Relaxed structures from a DFT study of an O vacancy near the interface of amorphous SiO2 on amorphous InGaZnO4

They can include metastable forms and reference structures, such as a clean host or a free molecule. Learned potentials proposed many of the starting structures, and made any amorphous part.

A reaction's end (Ga20H2In20O149Si35Zn20, charge +2), relaxed in r2SCAN:
246
Lattice="11 0 0 0 11 0 0 0 26.3236" pbc="T T T"
Si 9.405 10.056 0.029
O 9.932 0.554 0.103
O 6.534 4.474 0.114
O 7.729 9.972 0.187
O 4.535 2.746 0.277
O 6.946 1.8 0.383
O 1.498 7.554 0.549
Zn 8.969 2.084 0.581
H 2.175 2.575 0.597
Zn 0.349 5.855 0.557
Ga 6.381 0.117 0.781
O 2.327 10.722 0.855
In 5.385 5.988 0.985
O 9.428 6.067 1.023
O 6.666 7.577 1.117
O 10.037 9.127 1.23
In 8.634 7.671 1.935
Ga 0.864 8.683 2.014
O 8.96 3.215 2.131
O 0.886 4.754 2.16
In 1.961 1.085 2.312
O 6.054 10.757 2.525
O 4.356 5.377 2.636
Zn 4.6 9.401 2.779
Ga 10.564 3.635 2.863
Zn 2.626 4.399 2.947
O 2.684 8.48 2.881
O 5.951 2.82 3.116
O 10.848 7.498 3.148
O 0.757 10.278 3.142
O 0.331 1.997 3.193
O 3.529 10.97 3.442
Zn 7.822 2.466 3.467
O 3.005 2.599 3.523
O 8.099 8.545 3.735
Ga 5.595 4.49 3.794
O 7.015 5.638 3.948
Zn 3.6 7.043 3.872
Zn 7.39 10.292 3.932
In 5.091 1.201 4.085
Zn 0.538 5.962 4.148
O 8.546 0.825 4.242
Ga 2.224 9.88 4.215
O 5.094 8.197 4.307
O 10.262 4.465 4.539
O 2.426 5.687 4.562
In 10.627 0.634 4.665
Zn 6.801 7.381 4.95
In 9.875 8.252 4.865
Ga 2.58 2.187 5.305
O 6.156 10.86 5.338
O 1.727 0.565 5.416
O 4.764 4.577 5.439
O 7.234 3.103 5.531
In 8.32 4.905 5.476
O 2.621 8.981 5.727
O 10.628 9.857 5.808
O 4.294 1.905 5.947
O 8.617 6.93 5.895
O 0.227 6.955 6.025
Zn 5.023 9.296 6.043
O 10.106 1.838 6.335
O 1.847 3.556 6.327
Ga 3.131 4.98 6.252
In 7.937 1.256 6.409
Zn 10.855 3.624 6.407
Ga 1.766 7.673 6.687
Ga 5.598 3.504 6.765
O 6.245 7.933 6.961
O 9.462 4.754 7.307
O 2.949 6.441 7.302
In 1.997 10.538 7.312
Ga 9.984 6.601 7.487
O 8.186 10.489 7.457
O 6.138 1.838 7.646
O 6.646 4.903 7.605
O 4.205 10.14 7.602
Ga 4.531 0.945 7.748
Zn 10.049 9.87 7.703
O 3.994 3.977 7.903
Ga 7.537 8.832 7.931
O 2.758 1.324 8.158
O 9.253 8.125 8.256
O 1.532 8.667 8.251
Zn 10.356 1.679 8.432
Zn 5.721 6.597 8.411
O 0.332 0.033 8.512
O 8.491 2.227 8.465
Ga 2.398 3.079 8.478
Ga 7.949 4.024 8.654
O 0.395 6.159 8.718
O 0.554 3.274 8.762
In 2.296 6.949 9.429
O 4.34 7.614 9.449
Ga 6.815 1.475 9.45
O 6.858 9.083 9.633
O 5.027 0.698 9.702
Ga 10.774 4.712 9.661
In 4.769 9.583 9.827
O 6.62 3.312 9.936
Zn 4.84 4.103 9.905
O 8.942 4.962 9.913
Zn 0.913 9.678 10.076
O 3.137 3.037 10.255
O 6.27 6.096 10.415
O 3.47 5.554 10.587
O 2.838 10.131 10.755
O 7.66 0.696 10.867
O 10.291 10.37 10.873
In 3.125 1.137 11.024
In 8.351 9.64 10.989
O 1.389 8.003 11.089
Ga 7.92 5.858 11.24
O 0.532 5.005 11.314
Ga 4.774 6.715 11.344
O 9.746 2.542 11.408
Zn 2.342 4.258 11.547
O 8.94 7.329 11.672
Ga 10.558 0.931 11.865
In 7.725 2.626 11.882
O 1.258 1.645 11.972
O 4.776 8.512 12.006
O 5.674 2.51 12.334
In 0.143 6.929 12.371
Zn 10.548 3.865 12.603
O 7.595 4.641 12.582
In 2.699 8.942 12.757
O 7.594 9.495 12.915
O 3.578 1.114 13.085
O 4.57 5.722 13.063
O 9.905 0.081 13.431
O 2.195 6.878 13.386
Si 5.092 1.54 13.537
O 2.449 4.179 13.467
Ga 5.761 9.198 13.534
O 5.917 0.141 13.641
O 10.223 5.522 13.637
Zn 8.516 7.888 13.588
O 10.413 8.417 13.694
O 1.362 10.201 13.726
Zn 7.889 0.195 13.919
In 5.955 4.225 13.919
Si 3.119 5.632 13.896
In 1.882 2.05 14.024
O 8.2 2.121 14.04
O 10.839 2.711 14.125
Si 10.836 9.915 14.144
O 6.598 7.706 14.364
O 4.073 9.21 14.487
O 5.098 2.535 14.782
Si 9.463 2.583 14.987
Si 9.762 5.486 15.192
O 8.646 6.679 15.392
O 9.095 4.062 15.544
O 3.451 5.653 15.473
O 6.377 5.28 15.561
Si 6.987 6.728 15.615
O 10.4 10.055 15.714
O 2.054 2.026 16.004
O 0.048 5.735 16.118
Si 4.046 9.687 16.063
O 9.738 1.582 16.219
O 5.391 10.566 16.244
O 7.905 10.803 16.354
O 2.744 10.531 16.469
Si 9.514 0.038 16.638
O 4.404 3.728 17.041
Si 3.607 5.108 16.999
O 6.639 7.431 17.021
O 4.196 8.448 17.071
Si 6.524 0.178 17.195
Si 2.453 0.994 17.15
O 6.31 1.769 17.368
O 2.106 4.933 17.597
Si 0.607 5.532 17.612
Si 4.965 2.517 17.92
Si 5.246 7.501 17.854
O 3.784 1.411 18
O 4.459 6.103 17.958
O 1.265 0.863 18.244
O 9.866 10.794 18.181
O 0.628 7.01 18.276
O 10.616 4.572 18.464
O 6.54 10.499 18.664
Si 10.894 0.707 19.057
O 10.105 2.102 19.284
O 5.72 8.075 19.302
O 5.373 3.096 19.388
O 2.645 8.195 19.56
Si 10.373 3.615 19.738
Si 1.239 7.398 19.704
Si 5.921 9.599 19.851
O 4.419 10.031 20.309
O 0.183 0.018 20.483
O 3.131 3.892 20.487
O 1.516 6.05 20.547
O 0.226 8.369 20.51
Si 4.725 3.844 20.645
O 0.656 3.572 20.706
O 9.161 4.18 20.679
O 5.183 5.394 20.822
Si 3.366 8.921 20.822
Si 1.823 4.577 21.105
O 6.82 9.716 21.186
Si 0.62 9.721 21.321
O 4.061 7.747 21.72
O 2.209 9.682 21.66
O 5.083 3.042 22.006
Si 5.001 6.47 22.008
Si 8.865 3.933 22.242
O 6.495 6.971 22.323
O 7.691 2.85 22.39
O 1.95 4.74 22.717
O 10.861 9.73 22.736
Si 6.796 10.292 22.711
O 6.116 0.759 22.766
Si 6.24 2.349 22.871
O 8.929 7.906 22.872
O 10.189 3.458 23.047
O 8.415 5.299 23.041
O 8.36 10.48 23.141
Si 7.81 6.801 23.192
O 4.38 5.687 23.323
Si 9.471 9.344 23.408
O 6.058 9.32 23.755
Si 2.927 5.222 23.884
O 6.015 2.819 24.419
Si 10.466 3.541 24.638
O 2.321 6.509 24.685
O 7.439 6.849 24.802
O 3.039 3.932 24.902
O 9.738 9.236 25.002
O 3.194 1.057 25.112
O 0.547 2.415 25.113
O 10.8 5.026 25.195
O 2.818 9.218 25.16
H 0.161 1.547 25.34
O 8.99 3.272 25.355
In 6.194 8.51 25.576
In 8.492 5.27 25.733
Si 2.701 7.685 25.734
Si 3.132 2.564 25.756
Si 3.296 10.604 25.899
Si 6.035 2.967 26.007
O 4.252 7.358 26.224
O 4.894 10.321 26.308

A reaction's end (Ga20H2In20O149Si35Zn20, charge +2), relaxed in r2SCAN:
246
Lattice="11 0 0 0 11 0 0 0 26.3236" pbc="T T T"
O 4.125 2.84 0.01
O 6.357 4.455 0.028
O 4.233 7.535 0.041
O 7.608 9.956 0.133
Si 9.286 10.023 0.105
O 9.7 0.515 0.416
O 6.679 1.873 0.427
Zn 8.748 2.106 0.625
O 1.448 7.597 0.57
Ga 6.267 0.119 0.732
Zn 0.293 5.907 0.716
H 0.199 1.428 0.837
O 2.483 10.997 0.788
H 0.665 2.039 0.891
In 5.332 6.014 0.974
O 9.332 5.94 1.101
O 6.648 7.557 1.084
O 9.908 9.012 1.249
In 8.536 7.555 1.995
Ga 0.743 8.636 2.056
O 8.887 3.137 2.244
O 0.814 4.698 2.224
In 1.874 1.058 2.385
O 5.928 10.716 2.47
O 4.29 5.371 2.619
Zn 4.481 9.378 2.778
O 2.558 8.455 2.913
Ga 10.485 3.586 2.951
Zn 2.577 4.372 2.963
O 5.868 2.806 3.125
O 0.677 10.282 3.101
O 10.757 7.444 3.18
O 0.373 2.056 3.485
O 2.995 2.568 3.519
O 3.427 10.922 3.488
Zn 7.723 2.429 3.553
Ga 5.52 4.484 3.783
O 8.007 8.516 3.76
Zn 3.512 7.021 3.877
Zn 7.266 10.264 3.899
O 6.944 5.63 3.956
In 4.975 1.194 4.076
Zn 0.463 5.92 4.204
O 8.456 0.759 4.281
O 5.006 8.171 4.292
Ga 2.11 9.847 4.25
O 10.158 4.465 4.595
O 2.357 5.654 4.574
In 10.527 0.595 4.729
In 9.769 8.215 4.894
Zn 6.704 7.367 4.965
Ga 2.462 2.159 5.288
O 6.036 10.838 5.31
O 4.694 4.562 5.434
O 1.656 0.512 5.451
O 7.158 3.07 5.54
In 8.215 4.893 5.514
O 2.568 8.933 5.739
O 10.63 9.787 5.802
O 8.522 6.913 5.941
O 4.185 1.891 5.957
O 0.143 6.922 6.044
Zn 4.919 9.279 6.03
O 1.761 3.526 6.337
Ga 3.061 4.947 6.261
In 7.844 1.221 6.431
O 10.008 1.802 6.384
Zn 10.761 3.587 6.422
Ga 1.688 7.64 6.693
Ga 5.513 3.475 6.757
O 6.152 7.916 6.957
O 9.373 4.724 7.333
O 2.87 6.408 7.311
In 1.931 10.504 7.338
O 8.148 10.406 7.357
Ga 9.911 6.566 7.516
O 6.053 1.812 7.645
O 6.572 4.879 7.586
O 4.132 10.124 7.611
Ga 4.439 0.935 7.739
Zn 9.999 9.813 7.696
O 3.915 3.949 7.895
Ga 7.468 8.794 7.918
O 2.672 1.293 8.196
O 9.181 8.091 8.286
O 1.448 8.636 8.253
Zn 5.644 6.572 8.397
Zn 10.262 1.642 8.464
O 8.395 2.196 8.487
Ga 2.307 3.057 8.467
O 0.248 10.997 8.52
Ga 7.875 4.008 8.655
O 0.329 6.122 8.726
O 0.465 3.24 8.769
In 2.226 6.929 9.432
O 4.272 7.602 9.436
Ga 6.711 1.483 9.47
O 6.799 9.12 9.611
O 4.942 0.695 9.709
Ga 10.703 4.681 9.674
In 4.702 9.574 9.816
O 6.532 3.322 9.929
Zn 4.749 4.086 9.895
O 8.874 4.939 9.92
Zn 0.832 9.669 10.083
O 3.05 3.035 10.244
O 6.234 6.124 10.398
O 3.419 5.543 10.581
O 2.765 10.121 10.743
O 7.582 0.708 10.873
O 10.227 10.384 10.893
In 3.045 1.13 11.002
In 8.286 9.665 10.978
O 1.32 7.999 11.076
Ga 7.87 5.863 11.236
O 0.472 5.006 11.316
Ga 4.728 6.716 11.32
O 9.695 2.546 11.407
Zn 2.277 4.253 11.545
O 8.903 7.323 11.674
Ga 10.505 0.94 11.889
In 7.678 2.629 11.883
O 1.202 1.657 11.977
O 4.733 8.521 11.967
O 5.621 2.53 12.321
In 0.086 6.939 12.374
Zn 10.488 3.88 12.607
O 7.553 4.644 12.578
In 2.652 8.951 12.727
O 7.56 9.506 12.91
O 4.525 5.731 13.039
O 3.524 1.117 13.059
O 2.151 6.893 13.356
O 9.861 0.091 13.458
Si 5.037 1.541 13.508
O 2.408 4.192 13.463
Ga 5.725 9.205 13.486
O 5.877 0.153 13.602
Zn 8.477 7.899 13.577
O 10.217 5.532 13.668
O 10.372 8.43 13.713
O 1.324 10.21 13.705
In 5.893 4.22 13.895
Si 3.075 5.652 13.871
Zn 7.844 0.195 13.956
In 1.842 2.065 14.023
O 8.155 2.128 14.039
O 10.792 2.727 14.117
Si 10.807 9.927 14.153
O 6.535 7.692 14.308
O 4.043 9.241 14.432
O 5.031 2.526 14.76
Si 9.417 2.604 14.979
Si 9.709 5.499 15.207
O 3.4 5.703 15.446
O 8.588 6.693 15.358
O 9.027 4.077 15.532
O 6.327 5.274 15.53
Si 6.928 6.726 15.564
O 10.42 10.093 15.735
O 1.964 2.037 16.01
Si 4.028 9.71 16.005
O 9.723 1.632 16.227
O 10.94 5.736 16.2
O 5.39 10.563 16.209
O 7.907 10.851 16.265
O 2.74 10.567 16.409
Si 9.512 0.085 16.626
O 4.37 3.765 16.97
Si 3.555 5.134 16.961
O 6.587 7.434 16.965
O 4.149 8.454 16.987
Si 6.528 0.221 17.12
Si 2.427 1.003 17.13
O 6.282 1.807 17.29
O 2.057 4.893 17.543
Si 0.58 5.54 17.66
Si 4.939 2.559 17.848
Si 5.196 7.529 17.793
O 4.39 6.141 17.925
O 3.763 1.451 17.953
O 9.814 10.862 18.183
O 1.28 0.79 18.255
O 0.692 7.048 18.259
O 10.623 4.618 18.608
O 6.64 10.557 18.586
Si 10.917 0.653 19.087
O 5.71 8.158 19.201
O 5.351 3.167 19.297
O 10.255 2.092 19.425
O 2.738 8.361 19.462
Si 1.446 7.396 19.632
Si 5.984 9.668 19.755
Si 10.515 3.611 19.87
O 1.993 5.985 20.192
O 4.506 10.199 20.194
O 0.175 10.831 20.449
Si 4.951 3.915 20.649
O 0.447 8.177 20.643
O 0.88 3.642 20.716
O 5.235 5.517 20.652
Si 3.486 9.066 20.724
O 3.373 3.779 20.945
O 9.368 4.071 20.952
Si 2.042 4.662 21.092
O 6.888 9.699 21.086
Si 0.729 9.619 21.353
O 4.307 7.93 21.558
O 2.328 9.744 21.63
Si 5.186 6.61 21.841
O 5.762 3.236 21.863
O 6.743 6.88 22.186
Si 9.181 3.832 22.534
O 1.916 5.254 22.6
Si 6.91 10.253 22.618
O 6.281 0.752 22.674
O 8.115 2.666 22.844
O 0.001 9.638 22.785
Si 6.534 2.317 22.912
O 9.089 7.82 22.987
O 8.484 10.408 23.007
O 4.499 5.952 23.174
Si 7.931 6.739 23.233
O 10.578 3.489 23.304
O 8.577 5.207 23.263
Si 9.579 9.31 23.434
O 6.183 9.257 23.647
Si 3.066 5.424 23.701
O 3.366 3.906 24.22
O 5.984 2.715 24.395
O 3.087 1.062 24.787
O 2.509 6.489 24.799
O 7.425 6.807 24.803
Si 10.914 3.724 24.882
O 9.755 9.352 25.04
Si 2.924 2.657 25.14
O 2.723 9.272 25.174
O 10.919 5.292 25.258
O 1.312 2.964 25.375
In 6.179 8.516 25.519
O 9.485 3.291 25.63
In 8.53 5.202 25.703
Si 2.689 7.756 25.796
Si 3.274 10.72 25.751
Si 5.743 2.977 25.952
O 4.886 10.422 26.05

A reaction's end (Ga20H2In20O149Si35Zn20, charge +2), relaxed in r2SCAN:
246
Lattice="11 0 0 0 11 0 0 0 26.3236" pbc="T T T"
O 4.21 7.517 0.002
O 7.581 9.942 0.066
Si 9.256 10.003 0.115
O 6.682 1.892 0.373
O 9.651 0.482 0.502
O 1.414 7.597 0.546
Zn 8.741 2.106 0.619
O 2.376 0.096 0.67
Ga 6.279 0.137 0.682
Zn 0.285 5.883 0.685
H 0.164 1.512 0.865
H 0.61 2.128 0.918
In 5.314 6.011 0.928
O 9.317 5.908 1.065
O 6.614 7.564 1.114
O 9.836 8.962 1.255
In 8.496 7.471 2.048
Ga 0.616 8.572 2.068
O 0.831 4.676 2.2
O 8.908 3.104 2.263
In 1.862 0.987 2.372
O 6.119 10.859 2.463
O 4.296 5.306 2.572
Ga 10.509 3.569 2.947
Zn 2.584 4.275 2.939
O 5.905 2.812 3.149
O 2.223 8.229 3.056
Zn 4.961 9.441 3.141
O 0.653 10.273 3.101
O 10.571 7.365 3.169
O 3.471 10.759 3.33
O 0.421 2.058 3.495
O 3.043 2.472 3.512
Zn 7.744 2.412 3.577
Zn 3.462 6.923 3.702
Ga 5.563 4.504 3.758
O 7.971 8.515 3.804
O 7.013 5.622 3.933
In 4.935 1.182 3.992
Zn 7.383 10.316 3.997
Zn 0.486 5.935 4.167
Ga 2.15 9.743 4.178
O 4.973 7.937 4.276
O 8.502 0.798 4.413
O 2.359 5.548 4.54
O 10.201 4.448 4.599
In 10.611 0.582 4.74
In 9.761 8.228 4.914
Zn 6.718 7.331 5
O 5.779 10.562 5.075
Ga 2.523 2.138 5.312
O 1.75 0.48 5.408
O 4.758 4.565 5.421
In 8.275 4.896 5.506
O 7.228 3.074 5.573
O 2.659 8.952 5.754
O 10.712 9.765 5.804
O 4.274 1.88 5.939
O 0.181 6.931 6.023
O 8.55 6.907 5.977
Zn 4.801 9.137 6.076
Ga 3.116 4.95 6.222
O 10.169 1.803 6.427
O 1.837 3.509 6.358
Zn 10.84 3.621 6.417
In 8.043 1.335 6.54
Ga 5.574 3.458 6.739
Ga 1.731 7.645 6.664
O 6.162 7.891 6.959
O 8.177 10.37 7.178
O 9.433 4.727 7.338
O 2.907 6.401 7.282
In 1.968 10.503 7.318
Ga 9.946 6.585 7.511
O 6.136 1.763 7.641
O 6.625 4.87 7.586
Ga 4.492 0.92 7.722
Zn 10.025 9.826 7.68
O 4.165 10.113 7.665
O 3.996 3.944 7.888
Ga 7.487 8.813 7.877
O 2.716 1.304 8.142
O 1.49 8.633 8.231
O 9.202 8.115 8.281
Ga 2.376 3.067 8.446
Zn 5.687 6.552 8.401
Zn 10.38 1.672 8.53
O 8.49 2.212 8.52
O 0.289 10.985 8.521
Ga 7.927 4.021 8.662
O 0.362 6.149 8.721
O 0.539 3.27 8.788
In 2.266 6.94 9.413
O 4.313 7.603 9.431
Ga 6.714 1.484 9.494
O 6.837 9.187 9.566
O 4.954 0.718 9.717
Ga 10.748 4.707 9.669
In 4.729 9.582 9.815
O 6.578 3.325 9.921
Zn 4.791 4.09 9.879
O 8.918 4.954 9.926
Zn 0.865 9.672 10.075
O 3.094 3.036 10.232
O 6.274 6.136 10.394
O 3.455 5.545 10.564
O 2.794 10.13 10.747
O 7.618 0.713 10.871
O 10.259 10.393 10.888
In 3.08 1.138 11.006
In 8.321 9.662 10.968
O 1.352 8.005 11.062
Ga 7.907 5.876 11.237
O 0.513 5.021 11.314
Ga 4.757 6.723 11.309
O 9.735 2.549 11.399
Zn 2.315 4.257 11.529
O 8.93 7.345 11.663
Ga 10.539 0.943 11.893
In 7.719 2.636 11.884
O 1.235 1.665 11.974
O 4.767 8.529 11.956
O 5.657 2.532 12.308
In 0.121 6.95 12.368
Zn 10.531 3.887 12.596
O 7.58 4.652 12.571
In 2.68 8.963 12.72
O 7.587 9.512 12.899
O 4.552 5.741 13.028
O 3.556 1.127 13.06
O 2.18 6.903 13.343
O 9.889 0.095 13.455
Si 5.072 1.549 13.501
O 2.438 4.2 13.45
Ga 5.752 9.214 13.481
O 5.908 0.159 13.6
O 10.23 5.541 13.648
Zn 8.505 7.91 13.575
O 10.401 8.435 13.709
O 1.35 10.216 13.703
In 5.921 4.232 13.886
Si 3.101 5.662 13.859
Zn 7.873 0.199 13.952
In 1.874 2.077 14.02
O 8.186 2.133 14.028
O 10.822 2.735 14.109
Si 10.834 9.932 14.153
O 6.561 7.704 14.303
O 4.066 9.252 14.422
O 5.067 2.538 14.75
Si 9.446 2.612 14.97
Si 9.73 5.507 15.19
O 8.611 6.701 15.35
O 3.421 5.719 15.434
O 9.051 4.084 15.519
O 6.35 5.285 15.523
Si 6.951 6.737 15.56
O 10.438 10.096 15.732
O 1.982 2.042 16.006
Si 4.047 9.717 15.998
O 9.747 1.637 16.216
O 10.969 5.745 16.173
O 5.409 10.567 16.204
O 7.926 10.86 16.262
O 2.758 10.573 16.406
Si 9.53 0.091 16.621
O 4.375 3.77 16.942
Si 3.571 5.145 16.948
O 6.609 7.443 16.96
O 4.166 8.453 16.971
Si 6.544 0.229 17.117
Si 2.444 1.009 17.128
O 6.297 1.816 17.275
O 2.072 4.913 17.531
Si 0.594 5.56 17.641
Si 4.954 2.572 17.828
Si 5.215 7.536 17.785
O 3.782 1.46 17.944
O 4.414 6.144 17.914
O 0.697 7.073 18.229
O 9.832 10.871 18.177
O 1.295 0.801 18.252
O 10.628 4.641 18.584
O 6.651 10.57 18.586
Si 10.928 0.674 19.081
O 5.72 8.17 19.192
O 5.368 3.2 19.265
O 10.258 2.115 19.396
O 2.738 8.382 19.445
Si 1.442 7.423 19.608
Si 10.513 3.633 19.846
Si 5.99 9.679 19.753
O 1.98 6.008 20.165
O 4.51 10.21 20.186
O 0.178 10.864 20.45
Si 4.951 3.935 20.619
O 5.24 5.535 20.644
O 0.438 8.207 20.613
O 0.878 3.658 20.691
Si 3.484 9.081 20.713
O 3.37 3.8 20.891
O 9.365 4.096 20.926
Si 2.04 4.681 21.06
O 6.89 9.704 21.087
Si 0.723 9.639 21.342
O 4.301 7.941 21.544
O 2.323 9.755 21.619
O 5.746 3.232 21.826
Si 5.182 6.624 21.836
O 6.739 6.898 22.183
Si 9.172 3.843 22.507
O 1.915 5.267 22.567
Si 6.897 10.255 22.623
O 6.274 0.757 22.663
O 8.103 2.677 22.801
O 10.988 9.647 22.77
Si 6.524 2.325 22.879
O 9.086 7.827 23.011
O 8.467 10.406 23.029
O 4.491 5.964 23.165
Si 7.92 6.75 23.238
O 10.566 3.484 23.272
O 8.567 5.214 23.253
Si 9.579 9.321 23.447
O 6.149 9.265 23.643
Si 3.051 5.439 23.682
O 3.346 3.922 24.203
O 5.971 2.745 24.352
O 3.128 1.066 24.712
O 2.476 6.505 24.765
O 7.403 6.808 24.804
Si 10.908 3.694 24.852
O 9.787 9.382 25.049
Si 2.922 2.647 25.1
O 10.919 5.261 25.234
O 2.717 9.279 25.159
O 1.304 2.924 25.331
In 6.14 8.515 25.517
O 9.478 3.261 25.6
In 8.525 5.182 25.667
Si 3.256 10.74 25.715
Si 2.658 7.762 25.777
Si 5.734 2.988 25.911
O 4.856 10.434 26.074
O 4.121 2.84 26.3
O 6.351 4.462 26.32

A reaction's end (Ga20H2In20O149Si35Zn20, charge +2), relaxed in r2SCAN:
246
Lattice="11 0 0 0 11 0 0 0 26.3236" pbc="T T T"
O 6.868 4.554 0.066
Si 9.376 10.057 0.098
O 7.686 9.976 0.19
O 9.869 0.532 0.365
O 6.832 1.875 0.397
H 2.152 2.498 0.433
O 4.655 3.556 0.365
Zn 8.957 2.119 0.595
Zn 0.432 5.8 0.551
O 1.538 7.506 0.568
Ga 6.347 0.15 0.744
O 2.3 10.719 0.818
In 5.448 5.867 0.949
O 9.534 6.047 0.971
O 6.675 7.522 1.137
O 10.018 9.036 1.221
In 8.64 7.569 1.944
Ga 0.849 8.635 2.016
O 0.946 4.681 2.123
O 8.973 3.235 2.156
In 1.941 1.04 2.308
O 6.044 10.766 2.493
O 4.406 5.413 2.666
Zn 4.618 9.384 2.787
Ga 10.595 3.623 2.866
Zn 2.689 4.384 2.931
O 2.686 8.455 2.881
O 5.965 2.825 3.122
O 0.751 10.239 3.137
O 0.349 1.982 3.215
O 10.86 7.447 3.16
O 3.526 10.944 3.428
Zn 7.837 2.459 3.474
O 3.025 2.567 3.496
O 8.113 8.525 3.721
Ga 5.629 4.496 3.809
Zn 3.636 7.019 3.84
Zn 7.397 10.278 3.885
O 7.06 5.635 3.95
In 5.087 1.194 4.066
O 8.55 0.809 4.238
Zn 0.573 5.945 4.189
Ga 2.228 9.847 4.205
O 5.11 8.195 4.314
O 10.299 4.454 4.543
O 2.455 5.664 4.557
In 10.628 0.617 4.667
In 9.886 8.242 4.858
Zn 6.82 7.378 4.95
Ga 2.584 2.172 5.284
O 6.171 10.852 5.31
O 1.73 0.551 5.406
O 4.79 4.574 5.449
O 7.255 3.102 5.535
In 8.355 4.896 5.476
O 2.626 8.976 5.732
O 10.627 9.845 5.811
O 4.295 1.889 5.936
O 8.638 6.922 5.904
O 0.245 6.952 6.033
Zn 5.042 9.296 6.037
O 10.107 1.827 6.335
O 1.864 3.539 6.319
Ga 3.149 4.966 6.251
In 7.936 1.238 6.396
Zn 10.873 3.606 6.42
Ga 1.787 7.663 6.695
Ga 5.62 3.501 6.771
O 6.257 7.924 6.96
O 9.48 4.746 7.314
O 2.96 6.422 7.307
In 2.005 10.53 7.304
Ga 9.996 6.598 7.49
O 8.186 10.485 7.469
O 6.146 1.829 7.638
O 6.658 4.897 7.617
O 4.22 10.133 7.596
Ga 4.537 0.94 7.738
Zn 10.052 9.864 7.705
O 4.007 3.961 7.904
Ga 7.545 8.823 7.933
O 2.766 1.31 8.162
O 9.261 8.12 8.266
O 1.552 8.661 8.257
Zn 10.359 1.666 8.428
Zn 5.731 6.591 8.414
O 0.341 0.023 8.508
O 8.497 2.217 8.467
Ga 2.409 3.067 8.474
Ga 7.961 4.015 8.657
O 0.403 6.156 8.726
O 0.562 3.266 8.752
Ga 6.828 1.462 9.445
In 2.306 6.94 9.435
O 4.349 7.607 9.453
O 6.862 9.071 9.634
O 5.037 0.692 9.697
Ga 10.784 4.703 9.658
In 4.774 9.578 9.82
O 6.628 3.299 9.937
Zn 4.848 4.095 9.903
O 8.952 4.951 9.92
Zn 0.924 9.67 10.071
O 3.143 3.031 10.254
O 6.277 6.089 10.421
O 3.481 5.547 10.592
O 2.847 10.124 10.758
O 7.666 0.686 10.871
O 10.299 10.358 10.867
In 3.136 1.13 11.02
In 8.359 9.627 10.984
O 1.397 7.998 11.093
Ga 7.928 5.852 11.242
O 0.543 4.995 11.313
Ga 4.782 6.71 11.349
O 9.751 2.532 11.405
Zn 2.353 4.252 11.551
O 8.945 7.325 11.671
Ga 10.563 0.92 11.857
In 7.729 2.625 11.875
O 1.264 1.634 11.967
O 4.778 8.505 12.015
O 5.681 2.506 12.342
In 0.148 6.922 12.369
Zn 10.555 3.854 12.597
O 7.598 4.636 12.584
In 2.703 8.937 12.761
O 7.594 9.486 12.909
O 3.585 1.11 13.085
O 4.575 5.719 13.072
O 9.91 0.073 13.426
O 2.198 6.873 13.392
Si 5.097 1.536 13.544
O 2.455 4.175 13.472
Ga 5.763 9.194 13.54
O 5.921 0.136 13.648
O 10.216 5.514 13.624
Zn 8.518 7.884 13.589
O 10.416 8.409 13.694
O 1.364 10.194 13.737
Zn 7.896 0.195 13.886
In 5.961 4.221 13.924
Si 3.123 5.629 13.903
In 1.885 2.042 14.016
O 8.204 2.116 14.037
O 10.844 2.704 14.124
Si 10.836 9.908 14.146
O 6.605 7.711 14.38
O 4.076 9.207 14.499
O 5.102 2.533 14.789
Si 9.467 2.575 14.985
Si 9.765 5.48 15.18
O 8.65 6.671 15.392
O 9.103 4.055 15.543
O 3.451 5.655 15.482
O 6.376 5.28 15.568
Si 6.992 6.726 15.624
O 10.384 10.045 15.713
O 2.067 2.023 15.995
O 0.061 5.737 16.092
Si 4.049 9.688 16.073
O 9.739 1.572 16.217
O 5.384 10.582 16.254
O 7.898 10.8 16.386
O 2.738 10.521 16.481
Si 9.508 0.03 16.644
Si 3.606 5.121 17.012
O 6.653 7.424 17.036
Si 2.452 0.993 17.145
O 4.389 3.733 17.061
O 4.214 8.456 17.089
Si 6.516 0.185 17.211
O 6.306 1.778 17.384
O 2.101 4.97 17.614
Si 0.595 5.552 17.595
Si 4.954 2.516 17.929
Si 5.261 7.505 17.87
O 3.779 1.405 18.002
O 4.468 6.109 17.97
O 1.258 0.888 18.234
O 9.877 10.787 18.186
O 0.586 7.033 18.257
O 10.593 4.586 18.43
O 6.513 10.511 18.685
Si 10.89 0.725 19.049
O 10.076 2.11 19.255
O 5.733 8.078 19.322
O 5.344 3.081 19.409
O 2.615 8.18 19.561
Si 10.338 3.627 19.7
Si 1.182 7.431 19.688
Si 5.905 9.607 19.872
O 4.392 10.007 20.322
O 0.203 0.068 20.486
O 3.108 3.988 20.456
O 0.184 8.427 20.479
O 9.113 4.196 20.628
O 1.41 6.085 20.552
O 0.631 3.581 20.66
Si 4.694 3.848 20.651
O 5.235 5.368 20.846
Si 3.343 8.892 20.828
Si 1.769 4.613 21.067
O 6.786 9.761 21.217
Si 0.607 9.755 21.318
O 4.032 7.703 21.718
O 2.191 9.658 21.669
O 4.969 3.017 22.019
Si 4.996 6.446 22.022
Si 8.812 3.985 22.194
O 7.576 2.981 22.388
O 6.469 6.978 22.374
O 1.884 4.746 22.687
O 10.854 9.784 22.734
Si 6.786 10.338 22.744
O 6.097 0.805 22.827
Si 6.162 2.401 22.899
O 8.911 8.001 22.857
O 10.136 3.448 22.952
O 8.478 5.379 23.015
O 8.354 10.568 23.133
Si 7.824 6.871 23.194
O 4.348 5.626 23.311
Si 9.461 9.433 23.42
O 6.092 9.338 23.791
Si 2.889 5.164 23.85
O 5.935 2.898 24.444
Si 10.526 3.473 24.515
O 0.704 2.368 24.727
O 2.344 6.408 24.747
O 2.969 3.766 24.788
O 7.522 6.895 24.808
O 3.043 0.98 24.982
O 9.727 9.342 25.012
O 10.894 4.943 25.134
O 2.827 9.148 25.164
Si 2.215 2.357 25.255
O 9.119 3.188 25.316
In 8.692 5.296 25.61
In 6.223 8.491 25.608
Si 2.745 7.624 25.759
Si 3.253 10.576 25.856
Si 6.119 3.152 26.006
H 3.994 3.715 25.967
O 4.301 7.298 26.221
O 4.858 10.382 26.251
